Relaxed structures from a DFT study of one W atom on free-standing monolayer 1H-MoS2 with two neighbouring empty S columns

They can include metastable forms and reference structures, such as a clean host or a free molecule. Learned potentials proposed many of the starting structures, and made any amorphous part.

A slab (Mo27S50W, net moment 2 μB), relaxed in r2SCAN+rVV10:
78
Lattice="14.2758 8.2421 0 -14.2758 8.2421 0 0 0 17" pbc="T T F"
S -2.357 4.211 6.856
S -3.988 6.925 6.935
S 12.109 6.994 6.931
S -2.363 9.661 6.943
S -0.677 12.44 6.938
S 2.374 12.404 6.942
S 0.71 3.992 7.011
S 3.906 4.049 7.005
S -5.571 4.126 6.958
S 7.142 4.142 6.985
S -10.415 6.845 6.969
S 2.374 6.817 6.986
S -7.185 6.887 6.963
S -0.787 6.881 6.961
S 5.567 6.851 6.996
S 8.806 6.911 7
S -12.15 9.407 7.028
S -8.807 9.612 6.989
S 0.811 9.61 6.959
S 3.974 9.597 6.979
S 7.158 9.611 6.988
S 10.349 9.636 6.951
S -5.571 9.66 6.96
S -3.902 12.424 6.957
S 5.542 12.35 6.976
Mo -0.403 15.87 8.388
Mo -2.408 2.43 8.456
Mo -7.152 5.049 8.517
Mo -0.831 5.041 8.516
Mo 2.326 4.976 8.544
Mo 5.531 5.011 8.541
Mo -3.976 5.086 8.473
Mo 8.778 5.07 8.525
Mo -12.026 7.58 8.545
Mo -8.78 7.782 8.531
Mo -5.574 7.817 8.504
Mo -2.385 7.822 8.497
Mo 0.794 7.78 8.521
Mo 3.965 7.762 8.539
Mo 7.178 7.786 8.547
Mo 10.431 7.846 8.54
Mo -7.168 10.543 8.523
Mo 2.38 10.533 8.519
Mo 5.561 10.521 8.538
Mo 8.75 10.548 8.531
Mo -3.944 10.576 8.503
Mo -0.758 10.562 8.503
Mo -2.249 13.345 8.477
Mo 3.944 13.271 8.53
Mo 0.879 13.383 8.493
Mo 0.624 2.187 8.631
Mo -10.422 10.451 8.551
W -1.169 0.985 9.994
S -3.98 6.907 10.047
S -3.868 12.421 10.045
S -0.695 12.443 10.043
S 0.703 4.048 10.123
S 3.912 4.059 10.084
S 7.157 4.132 10.075
S -5.545 4.158 10.055
S -2.411 4.162 10.059
S -10.394 6.842 10.104
S 2.361 6.834 10.085
S -7.161 6.888 10.068
S -0.813 6.89 10.064
S 5.563 6.851 10.09
S 8.817 6.897 10.08
S -12.092 9.442 10.144
S -8.781 9.61 10.077
S 0.797 9.62 10.068
S 3.959 9.608 10.085
S 7.167 9.622 10.095
S 10.435 9.649 10.121
S -5.551 9.65 10.058
S -2.362 9.658 10.055
S 2.343 12.405 10.078
S 5.551 12.362 10.082
S -2.081 15.204 10.058

A slab (Mo27S50W), relaxed in r2SCAN+rVV10:
78
Lattice="14.2758 8.2421 0 -14.2758 8.2421 0 0 0 17" pbc="T T F"
S -2.33 15.109 6.744
S 2.257 1.327 6.92
S 0.754 4.193 6.861
S -0.801 6.907 6.946
S 2.413 6.91 6.94
S -2.394 9.63 6.942
S 0.815 9.632 6.94
S -3.971 12.361 6.933
S -0.75 12.374 6.882
S -5.549 4.132 6.988
S -2.325 4.112 6.95
S 3.975 4.105 6.969
S 7.147 4.141 6.987
S -10.493 6.928 7.008
S -7.211 6.899 6.994
S -3.996 6.879 6.969
S 5.604 6.894 6.984
S 8.811 6.924 6.995
S -8.803 9.649 7.006
S -5.595 9.629 6.983
S 7.196 9.646 6.993
S 3.999 9.652 6.964
S 10.467 9.652 6.987
S 2.33 12.427 6.95
S 5.525 12.404 6.991
Mo -0.518 15.57 8.167
Mo 0.762 2.384 8.435
Mo -2.334 13.281 8.429
Mo 3.86 2.299 8.537
Mo -3.95 5.043 8.517
Mo -7.16 5.063 8.54
Mo -0.781 5.069 8.491
Mo 2.387 5.066 8.474
Mo 5.562 5.055 8.535
Mo 8.77 5.064 8.521
Mo -12.163 7.848 8.523
Mo -8.825 7.82 8.544
Mo -5.59 7.799 8.535
Mo -2.393 7.809 8.507
Mo 0.806 7.808 8.494
Mo 3.995 7.816 8.517
Mo 7.203 7.814 8.542
Mo 10.478 7.827 8.507
Mo -0.783 10.537 8.487
Mo 8.801 10.545 8.542
Mo -7.172 10.554 8.548
Mo -3.97 10.55 8.511
Mo 2.382 10.555 8.507
Mo 5.573 10.563 8.537
Mo 0.713 13.343 8.473
Mo 3.892 13.321 8.529
Mo -2.234 2.297 8.558
W -0.515 0.831 9.853
S 0.8 4.137 10.026
S -0.789 6.901 10.05
S 2.392 6.886 10.05
S -3.903 12.4 10.046
S -0.767 12.398 10.039
S -2.008 15.171 9.981
S -5.534 4.141 10.079
S -2.326 4.11 10.077
S 3.93 4.138 10.061
S 7.16 4.157 10.087
S -10.515 6.926 10.055
S -7.205 6.901 10.09
S -3.973 6.88 10.071
S 5.586 6.898 10.081
S 8.853 6.909 10.064
S -8.815 9.643 10.089
S -5.564 9.637 10.082
S -2.371 9.64 10.058
S 0.801 9.631 10.051
S 3.972 9.648 10.076
S 7.193 9.646 10.092
S 10.48 9.616 10.11
S 2.298 12.428 10.051
S 5.514 12.404 10.083
S 1.935 1.231 10.256

A slab (Mo27S50W, net moment 2 μB), relaxed in r2SCAN+rVV10:
78
Lattice="14.2758 8.2421 0 -14.2758 8.2421 0 0 0 17" pbc="T T F"
S 11.901 6.919 6.743
S -5.544 4.14 6.941
S -10.284 6.807 6.863
S -7.103 6.886 6.941
S 8.701 6.872 6.932
S -12.015 9.541 6.922
S 7.125 9.605 6.942
S 10.323 9.657 6.881
S 5.564 12.345 6.947
S 0.736 3.942 7.009
S 3.938 4.044 7.007
S -2.366 4.055 6.951
S 7.142 4.127 6.987
S -0.789 6.833 6.992
S 2.352 6.798 6.995
S 5.523 6.833 6.983
S -3.934 6.888 6.965
S -8.751 9.64 6.97
S 0.786 9.621 6.989
S 3.942 9.592 6.97
S -5.521 9.656 6.985
S -2.341 9.659 6.994
S -3.891 12.418 6.995
S 2.382 12.423 6.951
S -0.701 12.488 6.987
Mo 13.205 8.26 8.165
Mo -11.848 7.717 8.436
Mo 10.317 7.83 8.428
Mo 0.696 2.037 8.524
Mo -2.381 2.196 8.474
Mo 2.343 4.939 8.544
Mo -7.128 5.044 8.495
Mo -3.961 5.036 8.508
Mo -0.81 4.96 8.53
Mo 5.537 5.004 8.549
Mo 8.753 5.071 8.521
Mo -8.712 7.784 8.475
Mo -5.526 7.802 8.518
Mo -2.359 7.795 8.538
Mo 0.787 7.76 8.541
Mo 3.942 7.752 8.535
Mo 7.134 7.779 8.511
Mo -10.372 10.444 8.538
Mo -7.134 10.539 8.536
Mo 5.549 10.516 8.507
Mo 8.716 10.547 8.487
Mo -3.925 10.581 8.542
Mo -0.761 10.599 8.542
Mo 2.375 10.55 8.517
Mo 3.982 13.281 8.492
Mo -2.276 13.41 8.507
Mo 0.856 13.409 8.558
W 0.442 15.631 9.85
S -10.31 6.874 10.028
S 8.77 6.912 10.046
S 12.115 7.169 9.979
S 10.336 9.629 10.039
S 0.724 3.924 10.056
S -2.381 4.027 10.052
S 3.927 4.037 10.09
S -5.551 4.128 10.052
S -0.794 6.824 10.084
S 2.357 6.803 10.091
S -7.133 6.878 10.051
S -3.951 6.866 10.077
S 5.547 6.856 10.082
S -8.745 9.585 10.062
S -5.526 9.639 10.082
S 0.802 9.63 10.079
S 3.954 9.612 10.071
S 7.145 9.619 10.058
S -2.343 9.657 10.093
S -7.113 12.373 10.087
S 2.379 12.422 10.077
S 5.565 12.359 10.051
S -3.882 12.463 10.064
S -0.726 12.519 10.11
S -12.261 9.31 10.257

A slab (Mo27S50W, net moment 2 μB), relaxed in r2SCAN+rVV10:
78
Lattice="14.2758 8.2421 0 -14.2758 8.2421 0 0 0 17" pbc="T T F"
S -2.274 15.092 6.772
S 2.239 1.295 6.929
S 0.753 4.153 6.868
S -0.805 6.87 6.946
S 2.411 6.869 6.943
S -2.4 9.587 6.945
S 0.811 9.592 6.943
S -3.968 12.326 6.94
S -0.759 12.327 6.892
S -5.552 4.087 6.992
S -2.326 4.068 6.956
S 3.969 4.066 6.973
S -4.002 6.835 6.971
S -10.504 6.888 7.014
S -7.219 6.856 6.998
S 5.604 6.855 6.986
S 8.822 6.883 7
S -8.813 9.606 7.011
S -5.6 9.587 6.985
S 3.997 9.612 6.967
S 7.199 9.606 6.997
S 10.478 9.608 6.997
S -7.13 12.342 6.989
S 2.324 12.387 6.957
S 5.519 12.364 6.996
W -0.528 15.552 8.263
Mo 0.727 2.352 8.445
Mo -2.334 13.236 8.448
Mo 3.852 2.262 8.546
Mo -7.164 5.02 8.545
Mo -3.954 5 8.52
Mo -0.783 5.035 8.493
Mo 2.382 5.028 8.48
Mo 5.56 5.016 8.536
Mo -12.17 7.815 8.538
Mo -5.595 7.756 8.537
Mo -2.398 7.766 8.508
Mo 0.802 7.769 8.496
Mo 3.994 7.776 8.519
Mo 7.206 7.772 8.543
Mo 10.483 7.78 8.521
Mo -7.178 10.512 8.55
Mo -3.975 10.508 8.514
Mo -0.79 10.491 8.492
Mo 2.379 10.515 8.509
Mo 5.572 10.521 8.539
Mo 8.805 10.502 8.547
Mo -5.507 13.266 8.525
Mo 0.693 13.291 8.485
Mo 3.884 13.281 8.535
Mo -2.215 2.259 8.559
Mo -8.832 7.777 8.55
Mo -0.5 0.845 9.934
S 0.791 4.103 10.033
S -2.027 15.115 10.025
S -5.536 4.098 10.083
S -2.325 4.069 10.076
S 3.929 4.103 10.065
S -3.978 6.837 10.073
S 2.389 6.849 10.053
S -10.517 6.882 10.064
S -7.208 6.858 10.093
S -0.793 6.864 10.053
S 5.587 6.859 10.082
S 8.851 6.868 10.071
S -8.819 9.602 10.093
S -5.57 9.595 10.083
S -2.38 9.594 10.062
S 0.799 9.589 10.054
S 3.971 9.607 10.078
S 7.195 9.605 10.094
S 10.498 9.576 10.113
S -0.777 12.344 10.056
S -7.12 12.357 10.088
S -3.912 12.353 10.055
S 2.291 12.384 10.058
S 5.51 12.362 10.086
S 1.987 1.228 10.228

A slab (Mo27S50W, net moment 2 μB), relaxed in r2SCAN+rVV10:
78
Lattice="14.2758 8.2421 0 -14.2758 8.2421 0 0 0 17" pbc="T T F"
S 12.019 6.939 6.834
S 1.743 1.007 6.878
S -5.533 4.127 6.94
S -2.348 4.119 6.914
S 0.701 4.098 6.878
S 7.135 4.12 6.949
S -10.377 6.8 6.878
S 2.371 6.829 6.947
S 5.564 6.831 6.948
S -7.176 6.882 6.948
S -3.975 6.896 6.943
S -0.808 6.913 6.936
S -5.578 9.646 6.949
S 0.807 9.63 6.94
S 3.984 9.594 6.942
S 7.196 9.599 6.938
S -2.365 9.675 6.938
S 5.582 12.329 6.936
S 2.392 12.392 6.914
S 3.88 4.004 6.971
S 8.813 6.903 6.957
S -8.869 9.601 6.972
S 10.463 9.669 6.958
S -3.892 12.424 6.957
S -0.672 12.469 6.958
W 13.988 8.078 7.474
Mo 3.768 2.176 8.507
Mo -2.177 2.381 8.483
Mo 0.493 2.417 8.493
Mo -7.132 5.034 8.494
Mo 2.318 4.973 8.497
Mo 5.517 4.988 8.494
Mo -3.954 5.05 8.492
Mo -0.816 5.073 8.492
Mo 8.764 5.06 8.493
Mo -11.937 7.462 8.493
Mo -8.811 7.764 8.497
Mo -5.575 7.805 8.494
Mo -2.386 7.834 8.493
Mo 0.793 7.792 8.493
Mo 3.971 7.755 8.493
Mo 7.184 7.771 8.492
Mo 10.445 7.845 8.496
Mo -7.199 10.527 8.494
Mo 2.397 10.536 8.492
Mo 5.591 10.502 8.492
Mo 8.788 10.542 8.491
Mo -3.955 10.579 8.493
Mo -0.753 10.582 8.491
Mo 3.984 13.242 8.491
Mo -2.26 13.366 8.496
Mo 0.972 13.409 8.483
Mo 14.026 8.1 9.637
S 3.885 4.012 10.026
S -5.532 4.125 10.044
S 7.135 4.12 10.038
S 2.371 6.832 10.042
S 5.566 6.832 10.038
S -7.174 6.88 10.042
S -3.974 6.894 10.043
S -0.809 6.912 10.049
S 8.812 6.904 10.03
S -8.86 9.602 10.026
S -5.576 9.647 10.038
S 0.807 9.632 10.044
S 3.983 9.596 10.043
S 7.197 9.6 10.046
S -2.364 9.676 10.047
S 10.472 9.674 10.021
S 5.581 12.328 10.049
S -3.891 12.422 10.03
S -0.662 12.475 10.021
S 1.857 1.073 10.062
S -2.346 4.113 10.066
S 0.696 4.098 10.112
S -10.38 6.797 10.112
S 2.388 12.397 10.066
S 12.007 6.933 10.166

A slab (Mo27S50W, net moment 2 μB), relaxed in r2SCAN+rVV10:
78
Lattice="14.2758 8.2421 0 -14.2758 8.2421 0 0 0 17" pbc="T T F"
S -2.379 4.39 6.814
S 0.699 4.059 6.944
S 3.907 4.082 6.949
S 7.105 4.111 6.949
S 2.38 6.841 6.947
S 8.724 6.828 6.887
S -10.436 6.87 6.934
S -7.194 6.88 6.947
S -4.02 6.975 6.935
S -0.778 6.964 6.94
S -2.391 9.649 6.939
S 0.834 9.626 6.944
S 4.016 9.592 6.944
S -5.607 9.653 6.944
S -0.74 12.341 6.934
S 2.42 12.346 6.897
S -3.949 12.371 6.941
S -2.119 15.129 6.922
S 2.12 1.308 6.98
S -5.534 4.136 6.954
S 5.567 6.856 6.954
S -8.826 9.605 6.952
S 7.243 9.625 6.958
S 10.61 9.594 6.993
S 5.553 12.358 6.955
Mo 0.488 2.302 8.5
Mo 3.846 2.259 8.5
Mo -2.362 2.843 8.5
Mo -7.144 5.042 8.5
Mo 2.333 4.998 8.5
Mo 5.516 5.016 8.5
Mo -0.801 5.145 8.5
Mo -4.008 5.171 8.5
Mo 10.243 7.605 8.501
Mo -12.023 7.714 8.5
Mo -8.8 7.778 8.5
Mo -5.611 7.836 8.5
Mo -2.401 7.842 8.5
Mo 0.818 7.815 8.5
Mo 3.98 7.764 8.5
Mo 7.191 7.77 8.5
W 12.516 8.795 8.502
Mo -7.21 10.53 8.5
Mo -0.773 10.514 8.5
Mo 2.433 10.518 8.5
Mo 5.603 10.513 8.5
Mo 8.842 10.543 8.501
Mo -3.99 10.553 8.5
Mo -2.342 13.235 8.501
Mo 0.876 13.17 8.5
Mo -5.551 13.273 8.5
Mo 3.933 13.276 8.5
Mo -0.148 15.259 8.503
S 2.121 1.308 10.02
S -5.534 4.136 10.046
S 5.567 6.856 10.047
S -8.826 9.605 10.048
S 7.243 9.625 10.043
S 10.611 9.594 10.009
S 5.552 12.358 10.045
S 0.699 4.059 10.056
S 3.908 4.082 10.052
S 7.105 4.111 10.051
S 2.38 6.842 10.053
S 8.723 6.828 10.114
S -10.436 6.87 10.067
S -7.194 6.88 10.053
S -4.02 6.975 10.065
S -0.778 6.964 10.06
S -2.39 9.649 10.061
S 0.834 9.626 10.056
S 4.016 9.593 10.056
S -5.607 9.653 10.056
S -0.74 12.341 10.066
S 2.42 12.346 10.103
S -3.949 12.371 10.06
S -2.122 15.128 10.081
S -2.379 4.39 10.187

A slab (Mo27S50W), relaxed in r2SCAN+rVV10:
78
Lattice="14.2758 8.2421 0 -14.2758 8.2421 0 0 0 17" pbc="T T F"
S -2.357 4.209 6.856
S -3.99 6.922 6.936
S -2.365 9.658 6.944
S -0.678 12.435 6.938
S 2.373 12.398 6.942
S -2.163 15.231 6.93
S 0.709 4 7.004
S 3.904 4.042 7.006
S -5.571 4.121 6.958
S 7.141 4.137 6.987
S -10.416 6.839 6.967
S 2.375 6.816 6.986
S 5.568 6.846 6.997
S -7.187 6.884 6.964
S -0.788 6.881 6.96
S 8.809 6.907 7.002
S -12.161 9.401 7.027
S -8.813 9.608 6.991
S 0.811 9.607 6.959
S 3.975 9.593 6.979
S 7.16 9.606 6.988
S 10.353 9.631 6.95
S -5.574 9.656 6.961
S 5.543 12.345 6.976
S -3.902 12.42 6.959
Mo -0.401 15.868 8.386
Mo -2.406 2.428 8.456
Mo -7.153 5.045 8.517
Mo -0.831 5.04 8.516
Mo 2.326 4.976 8.542
Mo 5.53 5.006 8.542
Mo -3.977 5.082 8.474
Mo -12.031 7.569 8.541
Mo -8.784 7.778 8.531
Mo -5.577 7.813 8.505
Mo -2.387 7.82 8.498
Mo 0.794 7.778 8.52
Mo 3.966 7.759 8.539
Mo 7.179 7.782 8.547
Mo 10.437 7.842 8.54
Mo -7.172 10.539 8.525
Mo 2.38 10.528 8.519
Mo 5.562 10.517 8.538
Mo 8.751 10.543 8.531
Mo -3.946 10.573 8.505
Mo -0.759 10.557 8.504
Mo -5.498 13.308 8.526
Mo -2.249 13.341 8.479
Mo 3.943 13.265 8.53
Mo 0.879 13.376 8.493
Mo 0.613 2.198 8.623
Mo -10.431 10.445 8.552
W -1.161 0.987 9.992
S -3.981 6.903 10.048
S -3.869 12.418 10.046
S -0.696 12.438 10.044
S 0.704 4.05 10.121
S 3.908 4.053 10.084
S -5.545 4.154 10.054
S -2.411 4.159 10.059
S -10.398 6.838 10.103
S 2.361 6.831 10.084
S 5.564 6.846 10.09
S -7.164 6.884 10.068
S -0.814 6.888 10.064
S 8.82 6.894 10.08
S -12.115 9.431 10.144
S -8.788 9.605 10.077
S -5.554 9.646 10.059
S 0.797 9.616 10.068
S 3.96 9.604 10.086
S 7.168 9.617 10.095
S 10.439 9.644 10.122
S -2.364 9.654 10.056
S -7.12 12.37 10.076
S 2.343 12.399 10.078
S 5.551 12.358 10.082
S -2.075 15.201 10.059

A slab (Mo27S50W, net moment 2 μB), relaxed in r2SCAN+rVV10:
78
Lattice="14.2758 8.2421 0 -14.2758 8.2421 0 0 0 17" pbc="T T F"
S -13.18 8.803 6.78
S -2.334 4.151 6.949
S 12.044 6.963 6.931
S -5.549 4.134 7.009
S -0.757 6.832 7.047
S 5.578 6.843 7.048
S -10.404 6.862 7.013
S -7.168 6.898 7.021
S -3.952 6.902 7.001
S 8.806 6.898 7.039
S -5.521 9.647 7.016
S -2.323 9.638 7.015
S 0.828 9.58 7.038
S 3.976 9.578 7.036
S 7.157 9.602 7.023
S 10.344 9.632 6.989
S 5.561 12.344 7.016
S -7.095 12.378 7.035
S -3.859 12.413 7.019
S -0.648 12.426 7.011
S 2.39 12.387 7.011
S 0.786 3.935 7.117
S 3.936 4.039 7.086
S 2.394 6.78 7.073
S -8.78 9.621 7.058
W -0.344 15.937 8.206
Mo -3.955 5.065 8.543
Mo -2.21 13.359 8.531
Mo -2.444 2.363 8.554
Mo 2.376 4.942 8.64
Mo -7.14 5.046 8.564
Mo -0.8 4.988 8.601
Mo 5.574 5.01 8.596
Mo -12.027 7.494 8.579
Mo 0.816 7.75 8.607
Mo 3.985 7.747 8.604
Mo -8.769 7.797 8.588
Mo -5.544 7.807 8.561
Mo -2.356 7.795 8.572
Mo 7.187 7.779 8.589
Mo 10.41 7.845 8.585
Mo -7.114 10.537 8.575
Mo -0.732 10.549 8.578
Mo 2.399 10.516 8.588
Mo 5.568 10.513 8.58
Mo 8.736 10.544 8.571
Mo -3.904 10.566 8.564
Mo -5.47 13.307 8.575
Mo 3.977 13.263 8.576
Mo 0.911 13.375 8.569
Mo 0.762 2.123 8.705
Mo -10.322 10.485 8.653
Mo -1.098 0.909 9.963
S -5.542 4.15 10.107
S -2.396 4.116 10.138
S -0.791 6.848 10.142
S 5.595 6.846 10.147
S -7.146 6.886 10.115
S -3.96 6.887 10.114
S 8.815 6.889 10.129
S -11.964 9.41 10.104
S -5.509 9.642 10.116
S -2.334 9.641 10.125
S 0.818 9.605 10.142
S 3.983 9.597 10.146
S 7.167 9.617 10.138
S -7.072 12.368 10.126
S -3.831 12.427 10.094
S 2.378 12.392 10.145
S 5.572 12.352 10.129
S -0.677 12.45 10.119
S -2.17 15.22 10.141
S 0.738 4.006 10.22
S 3.993 4.059 10.186
S -10.371 6.823 10.166
S 2.392 6.816 10.166
S -8.708 9.616 10.159
S 10.353 9.646 10.17

A slab (Mo27S50W, net moment 2 μB), relaxed in r2SCAN+rVV10:
78
Lattice="14.2758 8.2421 0 -14.2758 8.2421 0 0 0 17" pbc="T T F"
S 0.707 4.037 6.804
S -2.361 4.119 6.82
S 3.959 4.096 6.787
S -5.556 4.175 6.838
S 7.188 4.163 6.838
S 2.364 6.846 6.821
S -10.486 6.859 6.824
S -7.184 6.927 6.837
S -3.97 6.917 6.845
S -0.811 6.874 6.85
S 5.578 6.874 6.817
S 8.811 6.934 6.838
S -8.753 9.649 6.792
S 0.779 9.634 6.842
S 3.985 9.61 6.814
S 7.159 9.646 6.823
S 10.366 9.694 6.829
S 2.459 12.383 6.765
S 5.555 12.396 6.837
S 12.179 7.1 6.889
S -5.517 9.683 6.851
S -2.342 9.68 6.872
S -3.841 12.485 6.895
S -0.731 12.468 6.876
S -12.115 9.474 6.962
Mo 3.917 2.276 8.304
Mo 0.586 2.232 8.38
Mo -2.343 2.299 8.387
Mo -0.804 5.019 8.398
Mo 2.36 4.98 8.353
Mo 5.554 5.04 8.369
Mo -7.152 5.085 8.386
Mo -3.967 5.073 8.388
Mo 8.785 5.107 8.4
Mo -12.135 7.551 8.426
Mo -8.821 7.833 8.361
Mo -5.567 7.837 8.394
Mo -2.38 7.822 8.41
Mo 0.791 7.781 8.386
Mo 3.974 7.772 8.367
Mo 7.17 7.813 8.378
Mo 10.393 7.887 8.399
Mo 2.402 10.522 8.367
Mo 5.563 10.546 8.38
Mo -7.141 10.567 8.382
Mo -3.922 10.611 8.419
Mo -0.75 10.584 8.431
Mo 8.729 10.583 8.39
Mo 0.925 13.251 8.378
Mo 3.954 13.295 8.396
W 13.37 8.327 8.518
Mo -2.255 13.417 8.482
S 0.775 4.008 9.93
S -2.365 4.091 9.95
S 3.929 4.062 9.886
S -5.56 4.177 9.941
S 7.157 4.161 9.927
S 2.384 6.823 9.913
S -10.467 6.935 9.946
S -7.206 6.937 9.924
S -0.79 6.869 9.948
S 5.565 6.869 9.92
S 8.775 6.945 9.937
S 0.829 9.611 9.942
S 3.98 9.601 9.927
S 7.15 9.642 9.94
S -8.811 9.652 9.893
S -5.552 9.674 9.945
S 5.559 12.386 9.942
S -3.982 6.905 9.951
S -2.354 9.662 9.971
S 10.359 9.7 9.957
S 2.413 12.346 9.956
S -3.904 12.459 9.973
Mo 0.121 14.916 10.048
S 12 7.082 10.102
S -0.704 12.492 10.065
S 0.966 0.64 10.235

A slab (Mo27S50), relaxed in r2SCAN+rVV10:
77
Lattice="14.2758 8.2421 0 -14.2758 8.2421 0 0 0 17" pbc="T T F"
S 2.308 1.34 6.882
S 0.741 4.055 6.904
S 4.015 4.153 6.86
S 2.413 6.897 6.933
S -8.732 9.637 6.917
S -7.084 12.386 6.941
S -3.926 12.36 6.938
S -0.737 12.378 6.927
S -2.157 15.186 6.918
S -5.533 4.136 7.05
S -3.961 6.833 7.022
S -0.783 6.821 7.004
S -10.5 6.916 7.001
S -7.193 6.884 7.021
S 5.625 6.925 6.954
S 8.848 6.931 6.986
S -5.54 9.594 6.972
S -2.355 9.582 6.973
S 0.828 9.616 6.971
S 3.998 9.675 6.986
S 7.201 9.674 7.018
S 10.478 9.653 7.041
S 5.507 12.429 7.045
S 2.326 12.456 6.999
S -2.323 4.031 7.054
Mo 3.939 2.349 8.393
Mo 2.411 5.016 8.436
Mo 0.935 2.272 8.49
Mo 5.59 5.061 8.474
Mo -8.836 7.848 8.527
Mo 0.826 7.773 8.517
Mo 4.007 7.809 8.507
Mo 7.216 7.815 8.533
Mo 10.485 7.817 8.541
Mo -12.196 7.877 8.464
Mo -7.137 10.548 8.498
Mo -3.943 10.528 8.513
Mo -0.765 10.519 8.516
Mo 2.382 10.563 8.539
Mo -5.487 13.3 8.5
Mo -2.317 13.279 8.476
Mo 0.697 13.37 8.519
Mo -0.51 15.676 8.528
Mo -2.204 2.246 8.592
Mo -3.928 5.019 8.598
Mo -0.732 4.976 8.569
Mo -7.16 5.069 8.586
Mo -5.568 7.786 8.557
Mo -2.361 7.763 8.555
Mo 8.798 10.543 8.588
Mo 5.567 10.573 8.569
Mo 3.869 13.368 8.585
S 3.966 4.101 9.993
S 7.17 4.149 10.039
S 2.429 6.831 10.033
S -8.821 9.684 10.018
S -3.913 12.374 10.049
S 0.4 0.662 10.121
S -2.285 4.047 10.13
S 0.939 4.014 10.069
S -5.541 4.135 10.14
S -0.743 6.844 10.097
S -7.22 6.932 10.1
S -3.961 6.874 10.122
S 5.599 6.875 10.053
S 8.84 6.892 10.066
S -10.585 7.072 10.066
S -5.558 9.642 10.075
S -2.356 9.62 10.082
S 0.817 9.605 10.076
S 3.972 9.63 10.093
S 7.181 9.63 10.113
S 10.48 9.612 10.112
S -0.766 12.388 10.071
S 5.498 12.423 10.123
S 2.282 12.455 10.096
S -2.137 15.073 10.101
